Relaxed crystal structures

NaGaTe2 (I4/mcm), relaxed in r2SCAN+rVV10:
{"group": "I4/mcm", "cell": {"a": 8.159, "c": 6.807}, "sites": [["Na", "4a", 0, 0, 0.25], ["Ga", "4b", 0, 0.5, 0.25], ["Te", "8h", 0.1755, 0.6755, 0]]}

Cu2ZnSiTe4 (I-42m), relaxed in r2SCAN+rVV10:
{"group": "I-42m", "cell": {"a": 5.947, "c": 11.842}, "sites": [["Cu", "4d", 0, 0.5, 0.25], ["Zn", "2a", 0, 0, 0], ["Si", "2b", 0, 0, 0.5], ["Te", "8i", 0.2422, 0.2422, 0.3703]]}

Tl2Cu2SnTe4 (Fmm2), relaxed in r2SCAN+rVV10:
{"group": "Fmm2", "cell": {"a": 11.796, "b": 12.098, "c": 7.112}, "sites": [["Tl", "8b", 0.25, 0.25, 0], ["Cu", "8d", 0.1113, 0, 0.0932], ["Sn", "4a", 0, 0, 0.505], ["Te", "8c", 0, 0.1725, 0.2406], ["Te", "8d", 0.1835, 0, 0.7514]]}

Cu2SiTe3 (Cc), relaxed in r2SCAN+rVV10:
{"group": "Cc", "cell": {"a": 7.191, "b": 12.532, "c": 7.208, "beta": 108.97}, "sites": [["Cu", "4a", 0, 0.0851, 0], ["Cu", "4a", 0.0127, 0.2534, 0.5045], ["Si", "4a", 0.0219, 0.415, 0.0201], ["Te", "4a", 0.3799, 0.084, 0.1345], ["Te", "4a", 0.3858, 0.2481, 0.6329], ["Te", "4a", 0.391, 0.4151, 0.1265]]}

Cu2InGaTe4 (I-4), relaxed in r2SCAN+rVV10:
{"group": "I-4", "cell": {"a": 6.096, "c": 12.202}, "sites": [["Cu", "2a", 0, 0, 0], ["Cu", "2c", 0, 0.5, 0.25], ["In", "2b", 0, 0, 0.5], ["Ga", "2d", 0, 0.5, 0.75], ["Te", "8g", 0.2273, 0.2377, 0.1299]]}

YCuTe2 (P2/m), relaxed in r2SCAN+rVV10:
{"group": "P2/m", "cell": {"a": 6.863, "b": 4.305, "c": 7.446, "beta": 90.74}, "sites": [["Y", "1a", 0, 0, 0], ["Y", "1f", 0, 0.5, 0.5], ["Cu", "2m", 0.3517, 0, 0.34], ["Te", "2m", 0.2622, 0, 0.6752], ["Te", "2n", 0.2665, 0.5, 0.1637]]}

YCuTe2 (P3m1), relaxed in r2SCAN+rVV10:
{"group": "P3m1", "cell": {"a": 4.323, "c": 6.856}, "sites": [["Y", "1a", 0, 0, 0], ["Te", "1b", "1/3", "2/3", 0.2771], ["Te", "1c", "2/3", "1/3", 0.7523], ["Cu", "1c", "2/3", "1/3", 0.3733]]}
